Relaxed structures: I4/mmm XeF2(101) on P42/mnm MgF2(100)

5 cells of XeF2(101) on 6 of MgF2(100), with [11-1] along [010]; the film is strained by +0.7% and −1.2% in the plane and +0.0% along its normal. The learned potential PET-MAD placed the film on the substrate, for up to three pairs of terminations. DFT then relaxed up to 6 Å on each side of the interface, with the rest of the substrate held and the rest of the film rigid, and the same atoms of each slab alone.

The interface (156 F, 48 Mg and 30 Xe atoms), relaxed in r2SCAN+rVV10:
234
Lattice="0 4.5863 0 -18.16 0 0 0 0 53.76" pbc="T T F"
F -15.134 1.638 6.926
F -12.108 1.638 6.926
F -9.081 1.638 6.926
F -6.054 1.638 6.926
F -3.028 1.638 6.926
F -0.001 1.638 6.926
Mg -16.647 2.237 7.908
Mg -13.621 2.237 7.908
Mg -10.594 2.237 7.908
Mg -7.567 2.237 7.908
Mg -4.541 2.237 7.908
Mg -1.514 2.237 7.908
F -15.134 3.308 8.755
F -12.107 3.308 8.755
F -9.08 3.308 8.755
F -6.054 3.308 8.755
F -3.027 3.308 8.755
F 0 3.308 8.755
F -16.647 0.953 9.367
F -13.621 0.953 9.367
F -10.594 0.953 9.367
F -7.567 0.953 9.367
F -4.541 0.953 9.367
F -1.514 0.953 9.367
Mg -15.134 0.003 10.245
Mg -12.107 0.003 10.245
Mg -9.081 0.003 10.245
Mg -6.054 0.003 10.245
Mg -3.027 0.003 10.245
Mg -0.001 0.003 10.245
F -16.647 3.659 11.134
F -13.62 3.659 11.134
F -10.594 3.659 11.134
F -7.567 3.659 11.134
F -4.54 3.659 11.134
F -1.514 3.659 11.134
F -15.133 1.375 11.655
F -12.107 1.375 11.655
F -9.08 1.375 11.655
F -6.053 1.375 11.655
F -3.027 1.375 11.655
F 0 1.375 11.655
Mg -16.647 2.293 12.555
Mg -13.62 2.293 12.555
Mg -10.593 2.293 12.555
Mg -7.567 2.293 12.555
Mg -4.54 2.293 12.555
Mg -1.513 2.293 12.555
F -15.133 3.198 13.46
F -12.107 3.198 13.46
F -9.08 3.198 13.46
F -6.053 3.198 13.46
F -3.027 3.198 13.46
F 0 3.198 13.46
F -16.647 0.905 13.944
F -13.62 0.905 13.944
F -10.593 0.905 13.944
F -7.567 0.905 13.944
F -4.54 0.905 13.944
F -1.513 0.905 13.944
Mg -15.133 0 14.848
Mg -12.107 0 14.848
Mg -9.08 0 14.848
Mg -6.053 0 14.848
Mg -3.027 0 14.848
Mg 0 0 14.848
F -16.647 3.682 15.753
F -13.62 3.682 15.753
F -10.593 3.682 15.753
F -7.567 3.682 15.753
F -4.54 3.682 15.753
F -1.513 3.682 15.753
F -15.133 1.388 16.237
F -12.107 1.388 16.237
F -9.08 1.388 16.237
F -6.053 1.388 16.237
F -3.027 1.388 16.237
F 0 1.388 16.237
Mg -16.647 2.293 17.142
Mg -13.62 2.293 17.142
Mg -10.593 2.293 17.142
Mg -7.567 2.293 17.142
Mg -4.54 2.293 17.142
Mg -1.513 2.293 17.142
F -15.133 3.198 18.047
F -12.107 3.198 18.047
F -9.08 3.198 18.047
F -6.053 3.198 18.047
F -3.027 3.198 18.047
F 0 3.198 18.047
F -16.647 0.905 18.53
F -13.62 0.905 18.53
F -10.593 0.905 18.53
F -7.567 0.905 18.53
F -4.54 0.905 18.53
F -1.513 0.905 18.53
Mg -15.133 0 19.435
Mg -12.107 0 19.435
Mg -9.08 0 19.435
Mg -6.053 0 19.435
Mg -3.027 0 19.435
Mg 0 0 19.435
F -16.649 3.66 20.32
F -13.627 3.667 20.334
F -10.592 3.665 20.331
F -7.563 3.663 20.336
F -4.538 3.659 20.328
F -1.51 3.658 20.316
F -3.029 1.354 20.848
F -18.154 1.349 20.854
F -15.125 1.366 20.874
F -12.115 1.376 20.875
F -9.081 1.368 20.873
F -6.054 1.366 20.861
Mg -16.636 2.293 21.732
Mg -4.547 2.29 21.748
Mg -1.515 2.276 21.707
Mg -13.617 2.333 21.786
Mg -10.596 2.313 21.772
Mg -7.566 2.301 21.773
F -6.035 3.242 22.636
F -3.003 3.23 22.571
F -0.009 3.227 22.57
F -15.178 3.276 22.625
F -12.1 3.29 22.625
F -9.073 3.255 22.635
F -16.698 1.005 23.226
F -10.598 1.01 23.248
F -7.535 0.984 23.233
F -4.491 0.966 23.205
F -1.516 1.006 23.215
F -13.637 1.04 23.258
Mg -3.014 4.502 24.012
Mg -0.021 4.511 23.982
Mg -15.16 0 24.101
Mg -12.114 0.015 24.11
Mg -6.017 4.55 24.107
Mg -9.069 4.565 24.09
F -13.647 3.746 24.903
F -4.459 3.716 24.965
F -10.605 3.791 25.015
F -7.54 3.796 25.022
F -1.496 3.835 24.968
F -16.728 3.859 25.043
F -9.03 1.332 25.695
F -5.625 1.29 25.651
F -15.223 1.383 25.659
F -12.122 1.221 26.008
F -1.622 1.5 26.698
Xe -16.565 1.55 27.203
Xe -6.223 2.329 27.28
Xe -12.831 2.581 27.361
Xe -9.496 0.49 27.492
Xe -2.421 3.046 27.716
F -13.595 3.945 28.603
F -3.299 4.569 28.706
F -17.783 1.769 28.752
F -6.895 3.356 28.839
F -10.008 4.327 29.252
F -7.669 0.864 30.132
F -15.245 1.509 30.193
F -4.383 2.355 30.272
F -0.791 4.115 30.348
F -11.796 3.027 30.534
Xe -8.653 2.173 31.295
Xe -16.049 2.982 31.313
Xe -1.543 1.085 31.376
Xe -5.133 3.881 31.353
Xe -12.465 0.099 31.458
F -5.939 0.797 32.422
F -13.203 1.714 32.422
F -2.307 2.632 32.422
F -9.571 3.549 32.422
F -16.835 4.466 32.422
F -3.423 0.391 33.942
F -10.687 1.308 33.942
F -17.951 2.226 33.942
F -7.055 3.143 33.942
F -14.319 4.06 33.942
Xe -7.852 0.115 34.956
Xe -15.116 1.032 34.956
Xe -4.22 1.95 34.956
Xe -11.484 2.867 34.956
Xe -0.588 3.784 34.956
F -1.381 0.76 35.973
F -8.645 1.677 35.973
F -15.909 2.594 35.973
F -5.013 3.512 35.973
F -12.277 4.429 35.973
F -17.024 0.354 37.493
F -6.128 1.271 37.493
F -13.393 2.188 37.493
F -2.497 3.106 37.493
F -9.761 4.023 37.493
Xe -3.294 0.078 38.506
Xe -10.558 0.995 38.506
Xe -17.822 1.912 38.506
Xe -6.926 2.83 38.506
Xe -14.19 3.747 38.506
F -14.982 0.722 39.524
F -4.086 1.64 39.524
F -11.35 2.557 39.524
F -0.454 3.474 39.524
F -7.718 4.391 39.524
F -12.466 0.316 41.044
F -1.57 1.234 41.044
F -8.834 2.151 41.044
F -16.098 3.068 41.044
F -5.202 3.986 41.044
Xe -16.868 0.029 42.101
Xe -5.972 0.946 42.101
Xe -13.236 1.863 42.101
Xe -2.34 2.78 42.101
Xe -9.604 3.698 42.101
F -10.37 0.659 43.169
F -17.634 1.576 43.169
F -6.738 2.493 43.169
F -14.002 3.411 43.169
F -3.106 4.328 43.169
F -7.853 0.132 44.699
F -15.117 1.049 44.699
F -4.221 1.966 44.699
F -11.485 2.884 44.699
F -0.589 3.801 44.699
Xe -1.369 0.775 45.735
Xe -8.633 1.692 45.735
Xe -15.897 2.609 45.735
Xe -5.001 3.527 45.735
Xe -12.265 4.444 45.735
F -5.759 0.488 46.793
F -13.023 1.406 46.793
F -2.127 2.323 46.793
F -9.391 3.24 46.793
F -16.655 4.158 46.793

The strained slab of I4/mmm XeF2(101) alone (60 F and 30 Xe atoms), relaxed in r2SCAN+rVV10:
90
Lattice="0 4.5863 0 -18.16 0 0 0 0 33.6" pbc="T T F"
F -12.698 0.527 6.808
F -1.791 1.432 6.816
F -9.061 2.358 6.806
F -16.33 3.269 6.809
F -5.423 4.191 6.817
Xe -17.091 0.232 7.828
Xe -6.19 1.152 7.83
Xe -13.464 2.074 7.821
Xe -2.555 2.981 7.83
Xe -9.828 3.903 7.832
F -14.234 3.636 8.843
F -10.607 0.867 8.857
F -17.866 1.792 8.851
F -6.957 2.711 8.854
F -3.326 4.541 8.852
F -8.088 0.407 10.408
F -15.356 1.33 10.403
F -4.448 2.244 10.41
F -11.707 3.167 10.403
F -0.816 4.08 10.41
Xe -12.483 0.118 11.447
Xe -8.855 1.951 11.448
Xe -16.118 2.871 11.447
Xe -1.585 1.034 11.452
Xe -5.217 3.785 11.451
F -5.985 0.739 12.499
F -13.249 1.656 12.499
F -2.353 2.573 12.499
F -9.617 3.491 12.499
F -16.881 4.408 12.499
F -3.469 0.333 14.018
F -10.733 1.25 14.018
F -17.997 2.167 14.018
F -7.101 3.085 14.018
F -14.365 4.002 14.018
Xe -7.899 0.057 15.032
Xe -15.162 0.974 15.032
Xe -4.266 1.891 15.032
Xe -11.53 2.809 15.032
Xe -0.634 3.726 15.032
F -1.427 0.701 16.05
F -8.691 1.619 16.05
F -15.955 2.536 16.05
F -5.059 3.453 16.05
F -12.323 4.37 16.05
F -17.071 0.295 17.569
F -6.175 1.213 17.569
F -13.439 2.13 17.569
F -2.543 3.047 17.569
F -9.807 3.965 17.569
Xe -3.34 0.02 18.583
Xe -10.604 0.937 18.583
Xe -17.868 1.854 18.583
Xe -6.972 2.771 18.583
Xe -14.236 3.689 18.583
F -15.028 0.664 19.601
F -4.132 1.581 19.601
F -11.396 2.499 19.601
F -0.5 3.416 19.601
F -7.764 4.333 19.601
F -12.512 0.258 21.12
F -1.616 1.175 21.12
F -8.88 2.093 21.12
F -16.144 3.01 21.12
F -5.248 3.927 21.12
Xe -6.018 0.888 22.177
Xe -13.283 1.805 22.177
Xe -2.386 2.722 22.177
Xe -9.65 3.639 22.177
Xe -16.915 4.557 22.177
F -10.416 0.601 23.246
F -17.68 1.518 23.246
F -6.784 2.435 23.246
F -14.048 3.353 23.246
F -3.152 4.27 23.246
F -7.899 0.074 24.775
F -15.163 0.991 24.775
F -4.267 1.908 24.775
F -11.531 2.825 24.775
F -0.635 3.743 24.775
Xe -1.415 0.717 25.812
Xe -8.679 1.634 25.812
Xe -15.943 2.551 25.812
Xe -5.047 3.468 25.812
Xe -12.311 4.386 25.812
F -5.805 0.43 26.869
F -13.069 1.347 26.869
F -2.173 2.265 26.869
F -9.437 3.182 26.869
F -16.701 4.099 26.869
